Relaxed point defects in CaPo (P63/mmc)

Each is one defect in a periodic cell, named by the atoms that it adds and removes. Nearby atoms may have rearranged, and its site needn't be the most stable one. Unless it was free, the lattice is the bulk crystal's, which may come from another functional.

One interstitial H atom (Ca28HPo28, charge +1), loosely relaxed in r2SCAN:
57
Lattice="-9.193 -7.9614 0 -11.4913 3.9807 0 0 0 -15.3582" pbc="T T T"
Po -6.898 -3.988 -15.356
Po -16.069 -4.007 -15.331
Po -9.211 0.029 -15.332
Po -4.655 -0.037 -15.336
Ca -13.779 -5.33 -13.455
Ca -9.202 -5.323 -13.465
Ca -16.08 -1.331 -13.459
Ca -11.511 -1.341 -13.466
Ca -2.306 -1.347 -13.468
Ca -6.924 -1.338 -13.44
Ca -9.212 2.667 -13.448
Po -11.487 -6.656 -11.521
Po -13.792 -2.673 -11.52
Po -9.218 -2.668 -11.52
Po -4.605 -2.665 -11.52
Po -18.389 -2.648 -11.52
Po -11.506 1.318 -11.52
Po -6.903 1.326 -11.52
Ca -13.779 -5.331 -9.586
Ca -9.203 -5.323 -9.576
Ca -16.081 -1.331 -9.583
Ca -11.512 -1.341 -9.575
Ca -6.926 -1.339 -9.601
Ca -2.306 -1.347 -9.572
Ca -9.213 2.667 -9.592
Po -9.204 -7.954 -7.659
Po -16.068 -4.006 -7.711
Po -11.485 -4.001 -7.658
Po -6.898 -3.988 -7.685
Po -13.797 -0.016 -7.666
Po -9.21 0.028 -7.709
Po -4.656 -0.037 -7.706
Ca -11.622 -6.709 -5.865
Ca -18.292 -2.671 -5.884
Ca -9.164 -2.575 -5.893
Ca -13.8 -2.683 -5.803
Ca -4.603 -2.671 -5.794
Ca -11.501 1.328 -5.814
Ca -6.924 1.325 -5.799
Po -9.308 -5.467 -3.844
Po -13.817 -5.336 -3.841
H -10.008 -3.734 -3.841
Po -11.459 -1.398 -3.841
Po -2.298 -1.352 -3.842
Po -16.102 -1.341 -3.841
Po -6.926 -1.348 -3.842
Po -9.255 2.723 -3.843
Ca -13.801 -2.683 -1.879
Ca -4.603 -2.671 -1.888
Ca -11.502 1.329 -1.87
Ca -6.926 1.325 -1.885
Ca -11.621 -6.708 -1.819
Ca -18.297 -2.671 -1.799
Ca -9.164 -2.573 -1.789
Po -9.205 -7.955 -0.022
Po -11.484 -4.001 -0.024
Po -13.797 -0.015 -0.017

One interstitial H atom (Ca64HPo64, charge -1), relaxed in r2SCAN:
129
Lattice="0 0 15.3582 18.3861 0 0 9.193 15.9228 0" pbc="T T T"
Po 20.643 3.948 0.034
Po 6.904 3.977 0.013
Po 11.55 3.961 0.033
Po 4.595 7.961 0.012
Po 9.198 7.969 0.012
Po 13.785 7.99 0.003
Po 18.396 7.983 0.004
Po 11.509 11.927 0.003
Po 16.091 11.943 0.003
Po 20.67 11.924 0.004
Po 25.278 11.999 0.034
Po 13.824 15.917 0.004
Po 18.372 15.92 0.005
H 16.096 1.332 1.011
Ca 14.113 2.478 1.793
Ca 18.082 2.472 1.791
Ca 25.286 14.958 1.793
Ca 4.578 2.646 1.888
Ca 9.239 2.649 1.889
Ca 6.899 6.636 1.886
Ca 11.514 6.621 1.887
Ca 20.664 6.607 1.888
Ca 16.088 6.686 1.919
Ca 13.792 10.62 1.902
Ca 18.388 10.615 1.903
Ca 22.99 10.641 1.888
Ca 9.183 10.653 1.888
Ca 11.543 14.574 1.919
Ca 16.097 14.595 1.903
Ca 20.649 14.57 1.919
Po 2.27 1.332 3.82
Po 6.905 1.33 3.842
Po 11.542 1.332 3.82
Po 4.598 5.305 3.837
Po 9.2 5.308 3.838
Po 13.805 5.277 3.819
Po 18.373 5.269 3.819
Po 6.895 9.293 3.838
Po 11.489 9.292 3.842
Po 20.687 9.283 3.843
Po 9.171 13.305 3.818
Po 23.008 13.297 3.82
Po 16.089 9.298 3.866
Po 13.803 13.266 3.867
Po 18.384 13.264 3.867
Po 16.093 1.328 4.113
Ca 4.587 2.642 5.778
Ca 9.225 2.644 5.777
Ca 13.763 2.679 5.825
Ca 18.426 2.672 5.825
Ca 6.898 6.636 5.785
Ca 11.513 6.629 5.777
Ca 16.089 6.599 5.787
Ca 20.666 6.618 5.777
Ca 9.192 10.645 5.777
Ca 13.782 10.613 5.805
Ca 18.397 10.608 5.806
Ca 22.982 10.636 5.778
Ca 11.465 14.618 5.787
Ca 16.095 14.608 5.806
Ca 20.723 14.613 5.789
Ca 25.282 14.559 5.825
Po 4.594 0.004 7.681
Po 9.209 0.007 7.682
Po 13.799 0.006 7.724
Po 18.384 0.003 7.723
Po 2.321 3.987 7.704
Po 6.903 3.979 7.666
Po 11.481 3.995 7.704
Po 16.094 3.976 7.724
Po 18.389 7.949 7.681
Po 4.595 7.96 7.666
Po 9.196 7.968 7.665
Po 13.792 7.956 7.68
Po 6.893 11.926 7.704
Po 11.484 11.95 7.68
Po 16.091 11.943 7.683
Po 20.693 11.946 7.681
Ca 2.286 1.328 9.592
Ca 6.901 1.329 9.556
Ca 11.516 1.338 9.593
Ca 4.627 5.318 9.575
Ca 9.176 5.327 9.574
Ca 13.801 5.294 9.59
Ca 18.389 5.286 9.593
Ca 6.892 9.262 9.573
Ca 11.493 9.291 9.554
Ca 16.09 9.283 9.565
Ca 20.687 9.286 9.556
Ca 9.178 13.282 9.591
Ca 13.787 13.273 9.565
Ca 18.395 13.273 9.566
Ca 22.994 13.284 9.591
Ca 16.092 1.328 9.669
Po 4.62 2.663 11.511
Po 9.181 2.67 11.509
Po 6.899 6.636 11.55
Po 11.478 6.648 11.51
Po 20.709 6.644 11.51
Po 16.094 6.65 11.51
Po 9.192 10.594 11.507
Po 13.791 10.617 11.513
Po 18.39 10.614 11.514
Po 22.983 10.596 11.511
Po 11.505 14.587 11.511
Po 16.092 14.599 11.514
Po 20.674 14.593 11.512
Po 18.381 2.645 11.579
Po 13.807 2.652 11.578
Po 25.281 14.611 11.577
Ca 2.353 1.343 13.453
Ca 6.904 1.329 13.472
Ca 11.451 1.356 13.453
Ca 4.579 5.29 13.503
Ca 9.226 5.298 13.504
Ca 13.756 5.344 13.452
Ca 18.437 5.336 13.451
Ca 6.893 9.32 13.503
Ca 11.492 9.292 13.47
Ca 16.091 9.288 13.467
Ca 20.686 9.287 13.472
Ca 9.195 13.213 13.45
Ca 22.977 13.22 13.452
Ca 13.792 13.269 13.467
Ca 18.391 13.271 13.468
Ca 16.096 1.329 13.822
Po 16.096 4.22 15.277
Po 9.402 15.798 15.275
Po 22.785 15.808 15.277

One interstitial H atom (Ca64HPo64, atomic moments summing to 0.5 μB), relaxed in r2SCAN:
129
Lattice="0 0 15.3582 18.3861 0 0 9.193 15.9228 0" pbc="T T T"
Po 9.195 0 0.001
Po 6.894 3.979 -0.001
Po 11.493 3.981 -0.001
Po 4.595 7.958 0
Po 9.193 7.961 0
Po 13.787 7.965 0.007
Po 6.893 11.939 0
Po 11.491 11.941 0
Po 16.089 11.948 0.009
Po 20.684 11.938 0
Po 9.194 15.915 0.006
Po 13.8 15.915 0.014
Po 22.976 15.915 0.009
Ca 4.593 2.658 1.889
Ca 9.195 2.655 1.888
Ca 13.79 2.655 1.89
Ca 18.386 2.652 1.885
Ca 6.893 6.634 1.889
Ca 11.491 6.636 1.891
Ca 16.088 6.631 1.885
Ca 20.68 6.628 1.885
Ca 9.193 10.613 1.889
Ca 13.787 10.615 1.893
Ca 18.388 10.607 1.889
Ca 22.981 10.609 1.889
Ca 11.489 14.59 1.894
Ca 16.094 14.597 1.892
Ca 20.682 14.59 1.89
Ca 25.282 14.588 1.894
Po 2.299 1.324 3.839
Po 6.898 1.326 3.84
Po 11.488 1.322 3.839
Po 16.087 1.326 3.839
Po 4.594 5.306 3.839
Po 9.193 5.307 3.839
Po 13.791 5.306 3.839
Po 18.382 5.303 3.839
Po 6.894 9.286 3.839
Po 11.489 9.288 3.839
Po 16.088 9.287 3.839
Po 20.684 9.281 3.839
Po 9.192 13.262 3.839
Po 13.791 13.269 3.839
Po 18.387 13.268 3.84
Po 22.981 13.263 3.839
Ca 4.593 2.658 5.79
Ca 9.195 2.656 5.79
Ca 13.79 2.654 5.788
Ca 18.386 2.652 5.793
Ca 6.893 6.634 5.79
Ca 11.491 6.636 5.788
Ca 16.088 6.631 5.794
Ca 20.68 6.628 5.795
Ca 9.193 10.613 5.79
Ca 13.787 10.615 5.786
Ca 18.388 10.607 5.79
Ca 22.981 10.609 5.79
Ca 11.49 14.59 5.784
Ca 16.094 14.597 5.787
Ca 20.682 14.59 5.789
Ca 25.282 14.588 5.785
Po 9.195 0 7.678
Po 2.296 3.973 7.689
Po 6.894 3.979 7.68
Po 11.493 3.981 7.679
Po 16.087 3.973 7.7
Po 4.596 7.958 7.679
Po 9.193 7.961 7.679
Po 13.787 7.965 7.672
Po 18.382 7.966 7.679
Po 6.893 11.939 7.679
Po 11.491 11.941 7.679
Po 16.089 11.947 7.67
Po 20.684 11.938 7.679
Po 9.194 15.915 7.672
Po 13.8 15.915 7.665
Po 22.976 15.914 7.67
Ca 2.337 1.296 9.54
Ca 16.062 1.29 9.549
Ca 6.899 1.325 9.568
Ca 11.491 1.327 9.567
Ca 4.596 5.304 9.57
Ca 9.191 5.307 9.568
Ca 13.778 5.318 9.568
Ca 18.387 5.331 9.589
Ca 6.892 9.283 9.569
Ca 11.493 9.288 9.57
Ca 16.081 9.316 9.559
Ca 20.683 9.285 9.568
Ca 9.193 13.264 9.569
Ca 13.792 13.266 9.569
Ca 18.388 13.27 9.568
Ca 22.978 13.259 9.568
Po 18.408 2.441 11.517
Po 4.6 2.647 11.518
Po 9.197 2.654 11.518
Po 13.801 2.654 11.518
H 17.67 4.649 11.529
Po 6.894 6.63 11.518
Po 11.476 6.634 11.519
Po 20.698 6.639 11.519
Po 15.993 6.731 11.518
Po 9.191 10.612 11.518
Po 13.782 10.63 11.518
Po 18.389 10.62 11.519
Po 22.98 10.611 11.519
Po 11.496 14.588 11.518
Po 16.091 14.597 11.519
Po 20.687 14.599 11.518
Po 25.27 14.579 11.518
Ca 18.384 5.329 13.443
Ca 2.337 1.296 13.496
Ca 6.899 1.325 13.468
Ca 11.491 1.327 13.469
Ca 16.062 1.29 13.487
Ca 4.596 5.304 13.467
Ca 9.19 5.307 13.469
Ca 13.778 5.319 13.469
Ca 6.892 9.283 13.468
Ca 11.493 9.288 13.467
Ca 16.081 9.316 13.478
Ca 20.683 9.285 13.469
Ca 9.193 13.264 13.468
Ca 13.792 13.266 13.467
Ca 18.388 13.27 13.469
Ca 22.978 13.259 13.469
Po 2.293 3.974 15.346
Po 16.088 3.973 15.336
Po 18.382 7.963 15.356
